Relaxed structures: I-4 Ti3Ge(101) on P-6m2 WC(11-20)

1 cell of Ti3Ge(101) on 4 of WC(11-20), with [1-1-1] along [1-102]; the film is strained by −0.6% and −1.2% in the plane and +0.7% along its normal. The learned potential PET-MAD placed the film on the substrate, for up to three pairs of terminations. DFT then relaxed up to 6 Å on each side of the interface, with the rest of the substrate held and the rest of the film rigid, and the same atoms of each slab alone.

The interface (32 C, 12 Ge, 36 Ti and 32 W atoms), relaxed in r2SCAN+rVV10:
112
Lattice="5.6658 5.0315 0 -5.6658 5.0315 0 0 0 38.4" pbc="T T F"
W 0 2.423 6.953
C -4.248 5.992 6.986
C -1.415 5.992 6.986
C 1.417 5.992 6.986
C 4.25 5.992 6.986
W -2.833 7.454 6.953
W 0 7.454 6.953
W 2.833 7.454 6.953
W 0.001 0.006 8.25
W -2.832 5.037 8.25
W 0.001 5.037 8.25
W 2.834 5.037 8.25
C -1.417 3.365 8.281
C 1.415 3.365 8.281
C -1.417 8.396 8.281
C 1.415 8.396 8.281
W -2.833 2.526 9.751
W 0 2.526 9.751
W 2.833 2.526 9.751
C -4.251 5.867 9.751
C -1.418 5.867 9.751
C 1.415 5.867 9.751
C 4.248 5.867 9.751
W 0 7.557 9.751
C -1.419 3.351 11.2
C 1.414 3.351 11.2
W -5.665 5.031 11.195
W -2.832 5.031 11.195
W 0.001 5.031 11.195
W 2.834 5.031 11.195
C -1.419 8.382 11.2
C 1.414 8.382 11.2
C -4.251 5.876 12.645
C -1.416 5.879 12.639
C 1.419 5.879 12.646
C 4.248 5.881 12.644
W -2.833 2.521 12.661
W -0.002 2.521 12.658
W 2.832 2.519 12.651
W 0.001 7.551 12.654
W 0.001 0.005 14.083
C -1.422 3.353 14.124
C 1.413 3.365 14.116
W -2.834 5.036 14.084
W 0.001 5.037 14.085
W 2.831 5.039 14.088
C -1.413 8.391 14.099
C 1.422 8.387 14.129
C -4.251 5.876 15.546
C -1.42 5.878 15.52
C 4.244 5.894 15.537
W -2.833 2.533 15.633
W -0.003 2.53 15.593
W 2.836 2.53 15.559
C 1.417 5.881 15.567
W 0.002 7.559 15.579
W -2.828 5.02 16.944
W -0.025 5.018 16.945
W 2.845 5.036 16.944
W -0.011 10.051 16.927
C -1.396 8.363 16.99
C -1.433 3.322 17.105
C 1.416 3.409 17.127
C 1.446 8.461 17.215
Ti -2.735 7.407 18.318
Ti -0.029 2.392 18.428
Ti 0.067 7.463 18.448
Ti -2.804 2.607 18.771
Ti 1.421 4.702 19.165
Ti -4.422 4.788 19.259
Ge 4.178 5.103 19.263
Ge -1.314 5.214 19.272
Ge 1.548 2.342 20.511
Ti -1.506 7.938 20.899
Ti -2.779 5.227 21.348
Ti -0.236 3.943 21.398
Ti 2.427 5.326 21.429
Ti -0.365 0.896 21.527
Ti 0.995 8.431 21.89
Ge -2.256 2.603 22.207
Ti -0.531 6.279 22.841
Ti 2.166 2.125 23.008
Ti 4.047 4.182 23.418
Ge 1.276 4.468 23.595
Ge -5.028 5.247 23.949
Ti -2.501 4.492 24.011
Ti -0.432 2.597 24.26
Ti 2.525 6.522 24.509
Ge -1.78 7.004 24.894
Ti 0.592 8.203 25.502
Ti -0.174 5.179 25.712
Ti 2.333 3.772 25.928
Ti 4.551 5.489 26.093
Ti -3.816 5.91 26.185
Ti -2.369 3.364 26.546
Ge 0.112 2.704 26.804
Ti 1.75 6.322 27.404
Ti -1.197 7.094 27.554
Ti 0.63 9.169 28.108
Ge 3.475 4.432 28.187
Ge -2.715 5.203 28.441
Ti -0.178 4.473 28.661
Ti 1.853 2.514 28.857
Ti -0.784 1.412 28.964
Ge 0.517 7.017 29.701
Ti -2.739 3.093 29.83
Ti 2.002 5.007 30.373
Ti -1.166 8.823 30.377
Ti -4.343 5.409 30.61
Ti -1.6 5.788 30.64
Ti -0.049 3.031 30.92
Ge 2.469 2.649 31.514

The strained slab of I-4 Ti3Ge(101) alone (12 Ge and 36 Ti atoms), relaxed in r2SCAN+rVV10:
48
Lattice="5.6658 5.0315 0 -5.6658 5.0315 0 0 0 26.88" pbc="T T F"
Ti -2.65 6.534 6.898
Ti 0.004 2.094 6.982
Ge -1.035 4.448 7.264
Ti 1.683 4.283 7.361
Ge 3.987 5.341 7.655
Ti -4.761 4.662 7.859
Ti -2.731 2.656 8.206
Ti 0.094 6.475 8.521
Ge 1.635 2.138 8.87
Ti -1.666 8.304 9.303
Ti -2.427 5.289 9.477
Ti -0.005 3.883 9.757
Ti -0.439 0.962 9.946
Ti 2.263 5.528 9.854
Ti 0.995 8.562 10.344
Ge -2.2 2.746 10.695
Ti -0.532 6.36 11.212
Ti 2.148 2.141 11.409
Ti 3.985 4.324 11.921
Ge 1.265 4.532 12.057
Ge -5.058 5.345 12.393
Ti -2.531 4.59 12.455
Ti -0.462 2.695 12.704
Ti 2.496 6.62 12.953
Ge -1.81 7.101 13.338
Ti 0.562 8.3 13.945
Ti -0.203 5.277 14.156
Ti 2.304 3.869 14.372
Ti 4.521 5.586 14.537
Ti -3.845 6.008 14.629
Ti -2.399 3.461 14.99
Ge 0.082 2.801 15.248
Ti 1.72 6.42 15.848
Ti -1.227 7.192 15.998
Ge 3.446 4.53 16.631
Ti 0.6 9.267 16.552
Ge -2.744 5.301 16.885
Ti -0.207 4.571 17.105
Ti 1.824 2.612 17.301
Ti -0.814 1.51 17.408
Ge 0.488 7.114 18.145
Ti -2.769 3.191 18.274
Ti 1.972 5.105 18.817
Ti -1.195 8.921 18.821
Ti -4.373 5.506 19.054
Ti -1.63 5.885 19.084
Ti -0.078 3.129 19.364
Ge 2.44 2.747 19.958

The interface (32 C, 12 Ge, 36 Ti and 32 W atoms), relaxed in r2SCAN+rVV10:
112
Lattice="5.6658 5.0315 0 -5.6658 5.0315 0 0 0 38.4" pbc="T T F"
W 0 2.423 7.206
C -4.248 5.992 7.239
C -1.415 5.992 7.239
C 1.417 5.992 7.239
C 4.25 5.992 7.239
W -2.833 7.454 7.206
W 0 7.454 7.206
W 2.833 7.454 7.206
W 0.001 0.006 8.503
C -1.417 3.365 8.534
C 1.415 3.365 8.534
W -2.832 5.037 8.503
W 0.001 5.037 8.503
W 2.834 5.037 8.503
C -1.417 8.396 8.534
C 1.415 8.396 8.534
W -2.833 2.526 10.004
W 0 2.526 10.004
W 2.833 2.526 10.004
C -4.251 5.867 10.004
C -1.418 5.867 10.004
C 1.415 5.867 10.004
C 4.248 5.867 10.004
W 0 7.557 10.004
W -5.665 5.031 11.448
W -2.832 5.031 11.448
W 0.001 5.031 11.448
W 2.834 5.031 11.448
C -1.419 3.351 11.453
C 1.414 3.351 11.453
C -1.419 8.382 11.453
C 1.414 8.382 11.453
W -2.833 2.519 12.912
W 0 2.52 12.911
W 2.833 2.515 12.911
C -4.248 5.879 12.893
C -1.415 5.874 12.901
C 1.414 5.874 12.899
C 4.248 5.878 12.891
W 0 7.546 12.907
W 0 0.005 14.322
W -2.833 5.035 14.345
W 2.831 5.025 14.325
C -1.429 3.356 14.385
C 1.416 3.359 14.37
W -0.005 5.031 14.358
C -1.412 8.381 14.365
C 1.422 8.381 14.362
W 0.001 2.542 15.842
C -4.246 5.902 15.781
C -1.434 5.867 15.834
C 1.401 5.873 15.801
C 4.264 5.88 15.761
W -2.821 7.537 15.849
W -0.001 7.547 15.838
W -2.836 2.52 15.853
W 2.824 4.934 17.119
C 1.397 8.499 17.086
W 0.007 10.056 17.146
W -2.897 5.018 17.243
C -1.376 3.389 17.333
W -0.022 5.015 17.257
C -1.394 8.416 17.324
C 1.447 3.367 17.406
Ti 0.169 2.25 18.643
Ti -2.547 7.266 18.723
Ge 3.318 6.676 18.781
Ti 1.033 7.816 18.902
Ti 4.458 4.383 19.411
Ti 1.531 4.6 19.448
Ti -1.662 4.096 19.464
Ge -0.473 6.212 20.242
Ti -4.38 5.38 20.277
Ti 4.091 6.399 21.172
Ti 0.434 3.093 21.369
Ge -3.236 3.377 21.359
Ge 2.821 4.074 21.683
Ti -0.328 8.354 21.795
Ti 1.376 6.22 22.234
Ti -1.306 5.011 22.455
Ge 0.33 0.83 22.786
Ti -3.016 7.051 23.439
Ti -3.943 3.92 23.707
Ti -1.372 2.552 23.838
Ti 0.883 4.24 23.998
Ti 3.848 4.661 24.09
Ti -0.376 7.193 24.476
Ge 2.1 6.458 24.744
Ti -1.893 5.035 25.252
Ti 0.775 0.8 25.426
Ti 2.64 2.95 25.992
Ge -0.109 3.189 26.129
Ti 1.759 8.296 26.479
Ge -0.772 9.035 26.48
Ti 3.826 6.364 26.682
Ti 1.119 5.286 26.987
Ge -3.196 5.75 27.384
Ti -0.865 6.971 28.055
Ti -1.541 3.988 28.18
Ti 0.966 2.553 28.469
Ti -5.182 4.605 28.731
Ti 3.149 4.304 28.753
Ti 1.906 7.161 28.96
Ge -1.257 1.514 29.196
Ti 0.377 5.138 29.754
Ti -2.688 5.82 29.985
Ti -0.767 7.978 30.625
Ge 1.973 3.201 30.953
Ti -1.285 3.331 30.991
Ti 0.368 0.967 31.138
Ge -3.927 3.664 31.167
Ti 2.939 5.889 31.217

The strained slab of I-4 Ti3Ge(101) alone (12 Ge and 36 Ti atoms), relaxed in r2SCAN+rVV10:
48
Lattice="5.6658 5.0315 0 -5.6658 5.0315 0 0 0 26.88" pbc="T T F"
Ge 3.744 6.335 6.9
Ti 0.598 1.789 7.575
Ti -0.787 9.056 7.748
Ti -1.409 3.796 7.96
Ti 1.961 4.672 8.156
Ti 1.817 7.508 8.153
Ge -0.256 6.108 8.731
Ti -2.674 7.078 9.038
Ti -4.353 4.983 9.358
Ti 4.187 5.949 9.507
Ti 0.34 3.079 9.998
Ge -2.427 3.229 10.207
Ti -0.58 8.233 10.485
Ge 2.61 4.111 10.627
Ti 1.486 6.396 10.841
Ti -1.241 5.3 11.18
Ge 0.168 0.808 11.526
Ti -3.119 7.009 12.101
Ti -3.881 4.006 12.279
Ti -1.375 2.601 12.54
Ti 0.838 4.309 12.705
Ti 3.803 4.731 12.797
Ti -0.421 7.262 13.183
Ge 2.056 6.527 13.451
Ti -1.938 5.104 13.958
Ti 0.731 0.87 14.133
Ti 2.596 3.02 14.699
Ge -0.153 3.258 14.836
Ti 1.714 8.365 15.185
Ge -0.817 9.104 15.187
Ti 3.782 6.434 15.389
Ti 1.075 5.355 15.694
Ge -3.24 5.819 16.091
Ti -0.909 7.04 16.761
Ti -1.585 4.057 16.887
Ti 0.921 2.622 17.176
Ti -5.226 4.674 17.438
Ti 3.105 4.373 17.46
Ti 1.861 7.23 17.667
Ge -1.301 1.583 17.903
Ti 0.333 5.207 18.46
Ti -2.732 5.889 18.691
Ti -0.812 8.047 19.331
Ge 1.929 3.27 19.66
Ti -1.329 3.4 19.698
Ti 0.324 1.036 19.845
Ge -3.971 3.733 19.874
Ti 2.894 5.958 19.923

The interface (32 C, 12 Ge, 36 Ti and 32 W atoms), relaxed in r2SCAN+rVV10:
112
Lattice="5.6658 5.0315 0 -5.6658 5.0315 0 0 0 38.4" pbc="T T F"
W 0 2.423 7.034
W -2.833 7.454 7.034
W 0 7.454 7.034
W 2.833 7.454 7.034
C -4.248 5.992 7.067
C -1.415 5.992 7.067
C 1.417 5.992 7.067
C 4.25 5.992 7.067
W 0.001 0.006 8.331
W -2.832 5.037 8.331
W 0.001 5.037 8.331
W 2.834 5.037 8.331
C -1.417 3.365 8.362
C 1.415 3.365 8.362
C -1.417 8.396 8.362
C 1.415 8.396 8.362
W -2.833 2.526 9.832
W 0 2.526 9.832
W 2.833 2.526 9.832
C -4.251 5.867 9.832
C -1.418 5.867 9.832
C 1.415 5.867 9.832
C 4.248 5.867 9.832
W 0 7.557 9.832
C -1.419 3.351 11.281
C 1.414 3.351 11.281
W -5.665 5.031 11.277
W -2.832 5.031 11.277
W 0.001 5.031 11.277
W 2.834 5.031 11.277
C -1.419 8.382 11.281
C 1.414 8.382 11.281
W -2.833 2.515 12.737
W -0.002 2.514 12.737
W 2.83 2.513 12.733
C -4.253 5.873 12.729
C -1.42 5.873 12.724
C 1.417 5.873 12.724
C 4.252 5.874 12.729
W -0.001 7.547 12.736
W 0 0.003 14.191
C -1.418 3.357 14.197
C 1.409 3.355 14.19
W -2.838 5.032 14.178
W -0.007 5.025 14.167
W 2.835 5.031 14.171
C -1.411 8.38 14.186
C 1.41 8.381 14.193
W 2.828 2.515 15.639
C -1.434 5.879 15.628
C 1.429 5.859 15.63
W -2.836 2.519 15.667
W 0 2.523 15.655
C -4.275 5.875 15.662
C 4.279 5.876 15.656
W 0.008 7.54 15.665
C -1.401 8.491 16.906
W -0.017 5.034 17.011
W 2.838 4.991 17.008
C 1.464 8.443 17.023
C 1.429 3.39 17.139
W -2.868 5.023 17.065
W -0.006 9.996 17.117
C -1.477 3.428 17.162
Ge 0.075 2.247 18.26
Ti -1.997 7.43 18.48
Ti 2.717 7.374 18.531
Ti 1.377 4.166 19.237
Ge 0.312 6.539 19.163
Ti -1.333 4.373 19.361
Ti -3.636 5.832 19.733
Ge 3.783 4.886 19.756
Ti 0.514 8.743 20.562
Ti -0.393 1.848 20.725
Ti 2.382 3.136 21.302
Ti 1.858 6.047 21.31
Ti -1.25 6.407 21.289
Ti -2.497 3.514 21.819
Ge 0.031 4.197 21.86
Ti -4.035 5.681 22.438
Ti 4.393 4.875 22.538
Ti 0.566 7.765 23.149
Ge -2.127 7.51 23.432
Ti -0.29 2.408 23.739
Ge 2.849 6.684 23.678
Ti 1.779 4.303 23.988
Ti -0.929 5.409 24.237
Ge -5.235 4.928 24.622
Ti -2.863 3.729 25.23
Ti -3.628 6.753 25.44
Ti -1.121 8.16 25.657
Ti 1.096 6.443 25.821
Ti 4.061 6.022 25.913
Ti -0.182 3.505 26.301
Ge 2.304 4.189 26.528
Ti -1.702 5.617 27.115
Ti -4.679 4.862 27.271
Ti -2.827 2.779 27.813
Ge 0.058 7.506 27.9
Ge -0.572 1.682 28.25
Ti 1.98 2.387 28.367
Ti 4.036 4.334 28.549
Ti 1.33 5.428 28.704
Ge -2.971 4.961 29.388
Ti -0.599 3.773 29.755
Ti -1.325 6.812 30.058
Ti 1.09 8.151 30.119
Ti 0.552 1.067 30.428
Ti 3.343 6.356 30.407
Ti 2.175 3.706 30.609
Ge 4.66 4.175 31.266
Ti 0.726 5.722 31.379

The strained slab of I-4 Ti3Ge(101) alone (12 Ge and 36 Ti atoms), relaxed in r2SCAN+rVV10:
48
Lattice="5.6658 5.0315 0 -5.6658 5.0315 0 0 0 26.88" pbc="T T F"
Ti 1.887 4.684 6.993
Ge 0.95 2.335 7.202
Ti -2.048 7.39 7.251
Ge 0.491 6.749 7.479
Ti -2.606 2.367 7.778
Ti -0.527 4.353 8.088
Ti -3.35 5.404 8.435
Ge 3.869 4.712 8.507
Ti 0.543 8.648 9.27
Ti -0.337 1.659 9.403
Ti 2.091 3.072 9.611
Ti 1.798 5.938 9.729
Ti -1.241 6.464 9.748
Ti -2.506 3.401 10.277
Ge -0.05 4.232 10.59
Ti -4.061 5.609 11.076
Ti 4.3 4.753 11.183
Ti 0.458 7.604 11.786
Ge -2.265 7.429 11.918
Ti -0.389 2.32 12.317
Ge 2.749 6.596 12.256
Ti 1.679 4.215 12.566
Ti -1.028 5.321 12.816
Ge -5.334 4.84 13.2
Ti -2.962 3.641 13.808
Ti -3.728 6.665 14.018
Ti -1.221 8.072 14.235
Ti 0.997 6.355 14.399
Ti 3.962 5.934 14.492
Ti -0.281 3.417 14.88
Ge 2.204 4.101 15.106
Ti -1.801 5.529 15.693
Ti -4.778 4.774 15.85
Ti -2.926 2.691 16.392
Ge -0.041 7.418 16.479
Ge -0.671 1.593 16.828
Ti 1.88 2.299 16.946
Ti 3.937 4.246 17.127
Ti 1.231 5.34 17.282
Ge -3.07 4.873 17.967
Ti -0.698 3.685 18.334
Ti -1.424 6.724 18.637
Ti 0.991 8.063 18.698
Ti 0.453 0.979 19.006
Ti 3.244 6.268 18.985
Ti 2.076 3.618 19.187
Ge 4.561 4.087 19.844
Ti 0.627 5.634 19.958
